Relaxed crystal structures

Mg3Ta5Si4N14 (P3m1), relaxed in r2SCAN:
{"group": "P3m1", "cell": {"a": 2.979, "c": 35.896}, "sites": [["Mg", "1a", 0, 0, 0], ["N", "1b", "1/3", "2/3", 0.0373], ["Ta", "1c", "2/3", "1/3", 0.0733], ["N", "1b", "1/3", "2/3", 0.1082], ["Si", "1b", "1/3", "2/3", 0.1567], ["N", "1a", 0, 0, 0.1697], ["N", "1b", "1/3", "2/3", 0.2544], ["Si", "1a", 0, 0, 0.2673], ["N", "1a", 0, 0, 0.3158], ["Ta", "1c", "2/3", "1/3", 0.3508], ["N", "1a", 0, 0, 0.3866], ["Mg", "1b", "1/3", "2/3", 0.4243], ["N", "1c", "2/3", "1/3", 0.4613], ["Ta", "1a", 0, 0, 0.4975], ["N", "1c", "2/3", "1/3", 0.5337], ["Mg", "1b", "1/3", "2/3", 0.5706], ["N", "1a", 0, 0, 0.6084], ["Ta", "1c", "2/3", "1/3", 0.6442], ["N", "1a", 0, 0, 0.6791], ["Si", "1a", 0, 0, 0.7277], ["N", "1b", "1/3", "2/3", 0.7406], ["N", "1a", 0, 0, 0.8303], ["Si", "1c", "2/3", "1/3", 0.8433], ["N", "1c", "2/3", "1/3", 0.8918], ["Ta", "1b", "1/3", "2/3", 0.9267], ["N", "1c", "2/3", "1/3", 0.9627]]}

Li5Mo7Si4N18 (P3m1), relaxed in r2SCAN:
{"group": "P3m1", "cell": {"a": 2.899, "c": 46.378}, "sites": [["Li", "1a", 0, 0, 0], ["N", "1b", "1/3", "2/3", 0.0304], ["Mo", "1c", "2/3", "1/3", 0.0565], ["N", "1b", "1/3", "2/3", 0.0829], ["Li", "1a", 0, 0, 0.1123], ["N", "1c", "2/3", "1/3", 0.1434], ["Mo", "1b", "1/3", "2/3", 0.1687], ["N", "1c", "2/3", "1/3", 0.1959], ["Si", "1c", "2/3", "1/3", 0.2334], ["N", "1a", 0, 0, 0.244], ["N", "1b", "1/3", "2/3", 0.3141], ["Si", "1a", 0, 0, 0.3247], ["N", "1a", 0, 0, 0.3622], ["Mo", "1c", "2/3", "1/3", 0.3894], ["N", "1a", 0, 0, 0.4147], ["Li", "1b", "1/3", "2/3", 0.4457], ["N", "1c", "2/3", "1/3", 0.4752], ["Mo", "1a", 0, 0, 0.5015], ["N", "1c", "2/3", "1/3", 0.5277], ["Li", "1b", "1/3", "2/3", 0.5573], ["N", "1a", 0, 0, 0.5883], ["Mo", "1c", "2/3", "1/3", 0.6135], ["N", "1a", 0, 0, 0.6407], ["Si", "1a", 0, 0, 0.6782], ["N", "1b", "1/3", "2/3", 0.6889], ["N", "1a", 0, 0, 0.756], ["Si", "1b", "1/3", "2/3", 0.7666], ["N", "1b", "1/3", "2/3", 0.8041], ["Mo", "1c", "2/3", "1/3", 0.8313], ["N", "1b", "1/3", "2/3", 0.8566], ["Li", "1a", 0, 0, 0.8877], ["N", "1c", "2/3", "1/3", 0.9171], ["Mo", "1b", "1/3", "2/3", 0.9435], ["N", "1c", "2/3", "1/3", 0.9696]]}

Li5Mo7Si4N18 (P3m1), relaxed in PBEsol:
{"group": "P3m1", "cell": {"a": 2.89, "c": 46.338}, "sites": [["Li", "1a", 0, 0, 0], ["N", "1b", "1/3", "2/3", 0.03], ["Mo", "1c", "2/3", "1/3", 0.056], ["N", "1b", "1/3", "2/3", 0.0823], ["Li", "1a", 0, 0, 0.1115], ["N", "1c", "2/3", "1/3", 0.1423], ["Mo", "1b", "1/3", "2/3", 0.1675], ["N", "1c", "2/3", "1/3", 0.1946], ["Si", "1c", "2/3", "1/3", 0.2322], ["N", "1a", 0, 0, 0.2432], ["N", "1b", "1/3", "2/3", 0.3154], ["Si", "1a", 0, 0, 0.3264], ["N", "1a", 0, 0, 0.364], ["Mo", "1c", "2/3", "1/3", 0.3911], ["N", "1a", 0, 0, 0.4162], ["Li", "1b", "1/3", "2/3", 0.4472], ["N", "1c", "2/3", "1/3", 0.4764], ["Mo", "1a", 0, 0, 0.5026], ["N", "1c", "2/3", "1/3", 0.5288], ["Li", "1b", "1/3", "2/3", 0.558], ["N", "1a", 0, 0, 0.589], ["Mo", "1c", "2/3", "1/3", 0.6141], ["N", "1a", 0, 0, 0.6412], ["Si", "1a", 0, 0, 0.6788], ["N", "1b", "1/3", "2/3", 0.6897], ["N", "1a", 0, 0, 0.7569], ["Si", "1b", "1/3", "2/3", 0.7678], ["N", "1b", "1/3", "2/3", 0.8055], ["Mo", "1c", "2/3", "1/3", 0.8325], ["N", "1b", "1/3", "2/3", 0.8577], ["Li", "1a", 0, 0, 0.8885], ["N", "1c", "2/3", "1/3", 0.9177], ["Mo", "1b", "1/3", "2/3", 0.944], ["N", "1c", "2/3", "1/3", 0.97]]}

Li5W7Si4N18 (P3m1), relaxed in r2SCAN:
{"group": "P3m1", "cell": {"a": 2.903, "c": 46.571}, "sites": [["Li", "1a", 0, 0, 0], ["N", "1b", "1/3", "2/3", 0.0305], ["W", "1c", "2/3", "1/3", 0.0567], ["N", "1b", "1/3", "2/3", 0.0831], ["Li", "1a", 0, 0, 0.1127], ["N", "1c", "2/3", "1/3", 0.1439], ["W", "1b", "1/3", "2/3", 0.1692], ["N", "1c", "2/3", "1/3", 0.1964], ["Si", "1c", "2/3", "1/3", 0.2337], ["N", "1a", 0, 0, 0.2443], ["N", "1b", "1/3", "2/3", 0.3141], ["Si", "1a", 0, 0, 0.3246], ["N", "1a", 0, 0, 0.362], ["W", "1c", "2/3", "1/3", 0.3892], ["N", "1a", 0, 0, 0.4144], ["Li", "1b", "1/3", "2/3", 0.4455], ["N", "1c", "2/3", "1/3", 0.4752], ["W", "1a", 0, 0, 0.5015], ["N", "1c", "2/3", "1/3", 0.5278], ["Li", "1b", "1/3", "2/3", 0.5575], ["N", "1a", 0, 0, 0.5886], ["W", "1c", "2/3", "1/3", 0.6138], ["N", "1a", 0, 0, 0.641], ["Si", "1a", 0, 0, 0.6784], ["N", "1b", "1/3", "2/3", 0.6889], ["N", "1a", 0, 0, 0.7558], ["Si", "1b", "1/3", "2/3", 0.7663], ["N", "1b", "1/3", "2/3", 0.8036], ["W", "1c", "2/3", "1/3", 0.8308], ["N", "1b", "1/3", "2/3", 0.8561], ["Li", "1a", 0, 0, 0.8873], ["N", "1c", "2/3", "1/3", 0.9169], ["W", "1b", "1/3", "2/3", 0.9433], ["N", "1c", "2/3", "1/3", 0.9695]]}

Na5Mo7Si4N18 (P3m1), relaxed in r2SCAN:
{"group": "P3m1", "cell": {"a": 2.922, "c": 49.339}, "sites": [["Na", "1a", 0, 0, 0], ["N", "1b", "1/3", "2/3", 0.0349], ["Mo", "1c", "2/3", "1/3", 0.0593], ["N", "1b", "1/3", "2/3", 0.0839], ["Na", "1a", 0, 0, 0.1183], ["N", "1c", "2/3", "1/3", 0.1536], ["Mo", "1b", "1/3", "2/3", 0.1771], ["N", "1c", "2/3", "1/3", 0.2026], ["Si", "1c", "2/3", "1/3", 0.2378], ["N", "1a", 0, 0, 0.2477], ["N", "1b", "1/3", "2/3", 0.3133], ["Si", "1a", 0, 0, 0.3231], ["N", "1a", 0, 0, 0.3584], ["Mo", "1c", "2/3", "1/3", 0.3838], ["N", "1a", 0, 0, 0.4074], ["Na", "1b", "1/3", "2/3", 0.4425], ["N", "1c", "2/3", "1/3", 0.477], ["Mo", "1a", 0, 0, 0.5015], ["N", "1c", "2/3", "1/3", 0.526], ["Na", "1b", "1/3", "2/3", 0.5605], ["N", "1a", 0, 0, 0.5956], ["Mo", "1c", "2/3", "1/3", 0.6192], ["N", "1a", 0, 0, 0.6446], ["Si", "1a", 0, 0, 0.6799], ["N", "1b", "1/3", "2/3", 0.6897], ["N", "1a", 0, 0, 0.7524], ["Si", "1b", "1/3", "2/3", 0.7622], ["N", "1b", "1/3", "2/3", 0.7974], ["Mo", "1c", "2/3", "1/3", 0.8229], ["N", "1b", "1/3", "2/3", 0.8464], ["Na", "1a", 0, 0, 0.8817], ["N", "1c", "2/3", "1/3", 0.9161], ["Mo", "1b", "1/3", "2/3", 0.9407], ["N", "1c", "2/3", "1/3", 0.9651]]}

Na3Ti3Mo4Si4N16 (P-3m1), relaxed in r2SCAN:
{"group": "P-3m1", "cell": {"a": 2.937, "c": 42.461}, "sites": [["Na", "1a", 0, 0, 0], ["N", "2d", "1/3", "2/3", 0.0402], ["Mo", "2d", "2/3", "1/3", 0.0676], ["N", "2d", "1/3", "2/3", 0.0971], ["Si", "2d", "1/3", "2/3", 0.1381], ["N", "2c", 0, 0, 0.1493], ["N", "2d", "1/3", "2/3", 0.2256], ["Si", "2d", "2/3", "1/3", 0.2369], ["N", "2d", "2/3", "1/3", 0.2779], ["Mo", "2c", 0, 0, 0.3072], ["N", "2d", "2/3", "1/3", 0.3349], ["Na", "2d", "1/3", "2/3", 0.3737], ["N", "2c", 0, 0, 0.4164], ["Ti", "2d", "2/3", "1/3", 0.4389], ["N", "2d", "1/3", "2/3", 0.4711], ["Ti", "1b", 0, 0, 0.5]]}

Li3Ti3Mo4Si4N16 (P-3m1), relaxed in r2SCAN:
{"group": "P-3m1", "cell": {"a": 2.921, "c": 40.682}, "sites": [["Li", "1a", 0, 0, 0], ["N", "2d", "1/3", "2/3", 0.0344], ["Mo", "2d", "2/3", "1/3", 0.0632], ["N", "2d", "1/3", "2/3", 0.094], ["Si", "2d", "1/3", "2/3", 0.1368], ["N", "2c", 0, 0, 0.1487], ["N", "2d", "1/3", "2/3", 0.2284], ["Si", "2d", "2/3", "1/3", 0.2404], ["N", "2d", "2/3", "1/3", 0.2831], ["Mo", "2c", 0, 0, 0.3138], ["N", "2d", "2/3", "1/3", 0.3431], ["Li", "2d", "1/3", "2/3", 0.3745], ["N", "2c", 0, 0, 0.4126], ["Ti", "2d", "2/3", "1/3", 0.4359], ["N", "2d", "1/3", "2/3", 0.4699], ["Ti", "1b", 0, 0, 0.5]]}

Li3Ti3Mo4Si4N16 (P3m1), relaxed in r2SCAN:
{"group": "P3m1", "cell": {"a": 2.926, "c": 40.58}, "sites": [["Li", "1a", 0, 0, 0], ["N", "1b", "1/3", "2/3", 0.0345], ["Mo", "1c", "2/3", "1/3", 0.0633], ["N", "1b", "1/3", "2/3", 0.0942], ["Si", "1b", "1/3", "2/3", 0.1373], ["N", "1a", 0, 0, 0.1487], ["N", "1b", "1/3", "2/3", 0.2263], ["Si", "1c", "2/3", "1/3", 0.239], ["N", "1c", "2/3", "1/3", 0.2817], ["Ti", "1b", "1/3", "2/3", 0.311], ["N", "1a", 0, 0, 0.3376], ["Li", "1c", "2/3", "1/3", 0.3661], ["N", "1b", "1/3", "2/3", 0.41], ["Ti", "1a", 0, 0, 0.4319], ["N", "1c", "2/3", "1/3", 0.4676], ["Mo", "1b", "1/3", "2/3", 0.4998], ["N", "1c", "2/3", "1/3", 0.532], ["Ti", "1a", 0, 0, 0.5674], ["N", "1b", "1/3", "2/3", 0.5897], ["Li", "1c", "2/3", "1/3", 0.6303], ["N", "1a", 0, 0, 0.6597], ["Mo", "1b", "1/3", "2/3", 0.6894], ["N", "1a", 0, 0, 0.7201], ["Si", "1a", 0, 0, 0.763], ["N", "1c", "2/3", "1/3", 0.7748], ["N", "1a", 0, 0, 0.851], ["Si", "1c", "2/3", "1/3", 0.8629], ["N", "1c", "2/3", "1/3", 0.9058], ["Mo", "1b", "1/3", "2/3", 0.9367], ["N", "1c", "2/3", "1/3", 0.9656]]}

Li3Ti3Mo4Si4N16 (P2/m), relaxed in r2SCAN:
{"group": "P2/m", "cell": {"a": 5.035, "b": 2.923, "c": 20.257, "beta": 95}, "sites": [["Ti", "1a", 0, 0, 0], ["Li", "1e", 0.5, 0.5, 0], ["N", "2m", 0.3322, 0, 0.0669], ["N", "2n", 0.8756, 0.5, 0.0599], ["Ti", "2n", 0.1989, 0.5, 0.1164], ["Li", "2m", 0.7019, 0, 0.1155], ["N", "2m", 0.0628, 0, 0.1888], ["N", "2n", 0.555, 0.5, 0.1915], ["Mo", "2m", 0.4153, 0, 0.252], ["Mo", "2n", 0.9113, 0.5, 0.2505], ["N", "2m", 0.0993, 0, 0.3123], ["N", "2n", 0.6035, 0.5, 0.3133], ["Si", "2m", 0.1304, 0, 0.3986], ["Si", "2n", 0.6316, 0.5, 0.3994], ["N", "2m", 0.806, 0, 0.4234], ["N", "2n", 0.3051, 0.5, 0.4227]]}

Na2TiMo3N6 (P63/mcm), relaxed in r2SCAN:
{"group": "P6_3/mcm", "cell": {"a": 5.089, "c": 10.633}, "sites": [["Na", "4d", "1/3", "2/3", 0], ["Ti", "2b", 0, 0, 0], ["Mo", "6g", 0.3366, 0, 0.25], ["N", "12k", 0.3149, 0, 0.6312]]}

TiReSi4 (P4/mmm), relaxed in r2SCAN:
{"group": "P4/mmm", "cell": {"a": 3.176, "c": 7.895}, "sites": [["Re", "1a", 0, 0, 0], ["Ti", "1d", 0.5, 0.5, 0.5], ["Si", "2g", 0, 0, 0.3339], ["Si", "2h", 0.5, 0.5, 0.1683]]}

Na3Ti3Mo4Si4N16 (P3m1), relaxed in r2SCAN:
{"group": "P3m1", "cell": {"a": 2.936, "c": 42.485}, "sites": [["Mo", "1b", "1/3", "2/3", 0], ["N", "1c", "2/3", "1/3", 0.029], ["Si", "1c", "2/3", "1/3", 0.0699], ["N", "1a", 0, 0, 0.0811], ["N", "1b", "1/3", "2/3", 0.1575], ["Si", "1a", 0, 0, 0.1688], ["N", "1a", 0, 0, 0.2098], ["Mo", "1c", "2/3", "1/3", 0.2392], ["N", "1a", 0, 0, 0.2666], ["Na", "1b", "1/3", "2/3", 0.3066], ["N", "1c", "2/3", "1/3", 0.348], ["Ti", "1a", 0, 0, 0.3708], ["N", "1b", "1/3", "2/3", 0.4022], ["Ti", "1c", "2/3", "1/3", 0.4336], ["N", "1a", 0, 0, 0.4565], ["Na", "1b", "1/3", "2/3", 0.4976], ["N", "1c", "2/3", "1/3", 0.5378], ["Mo", "1a", 0, 0, 0.5662], ["N", "1c", "2/3", "1/3", 0.5975], ["Ti", "1b", "1/3", "2/3", 0.6297], ["N", "1a", 0, 0, 0.652], ["Na", "1c", "2/3", "1/3", 0.6953], ["N", "1b", "1/3", "2/3", 0.7336], ["Mo", "1a", 0, 0, 0.7614], ["N", "1b", "1/3", "2/3", 0.7906], ["Si", "1b", "1/3", "2/3", 0.8316], ["N", "1c", "2/3", "1/3", 0.843], ["N", "1a", 0, 0, 0.9189], ["Si", "1c", "2/3", "1/3", 0.93], ["N", "1c", "2/3", "1/3", 0.971]]}

Na3Ti3Mo4Si4N16 (Pm), relaxed in r2SCAN:
{"group": "Pm", "cell": {"a": 5.1, "b": 2.938, "c": 20.906, "beta": 94.77}, "sites": [["N", "1a", 0.3333, 0, 0], ["N", "1b", 0.8332, 0.5, 0], ["Si", "1a", 0.0081, 0, 0.0233], ["Si", "1b", 0.5081, 0.5, 0.0234], ["N", "1a", 0.0368, 0, 0.1067], ["N", "1b", 0.5368, 0.5, 0.1067], ["Mo", "1a", 0.724, 0, 0.1665], ["Mo", "1b", 0.224, 0.5, 0.1666], ["N", "1a", 0.076, 0, 0.2228], ["N", "1b", 0.5762, 0.5, 0.2227], ["Na", "1a", 0.4372, 0, 0.3029], ["Na", "1b", 0.9357, 0.5, 0.303], ["N", "1a", 0.7926, 0, 0.3899], ["N", "1b", 0.3048, 0.5, 0.3875], ["Ti", "1a", 0.1469, 0, 0.4338], ["Ti", "1b", 0.647, 0.5, 0.4352], ["N", "1a", 0.479, 0, 0.5012], ["N", "1b", 0.0226, 0.5, 0.4966], ["Na", "1a", 0.8437, 0, 0.5623], ["Ti", "1b", 0.3285, 0.5, 0.554], ["N", "1a", 0.2201, 0, 0.6246], ["N", "1b", 0.6926, 0.5, 0.6304], ["Mo", "1a", 0.5612, 0, 0.6891], ["Mo", "1b", 0.0582, 0.5, 0.6863], ["N", "1a", 0.2435, 0, 0.7462], ["N", "1b", 0.7506, 0.5, 0.7478], ["Si", "1a", 0.275, 0, 0.8301], ["Si", "1b", 0.7771, 0.5, 0.8313], ["N", "1a", 0.9514, 0, 0.8536], ["N", "1b", 0.4497, 0.5, 0.8523]]}
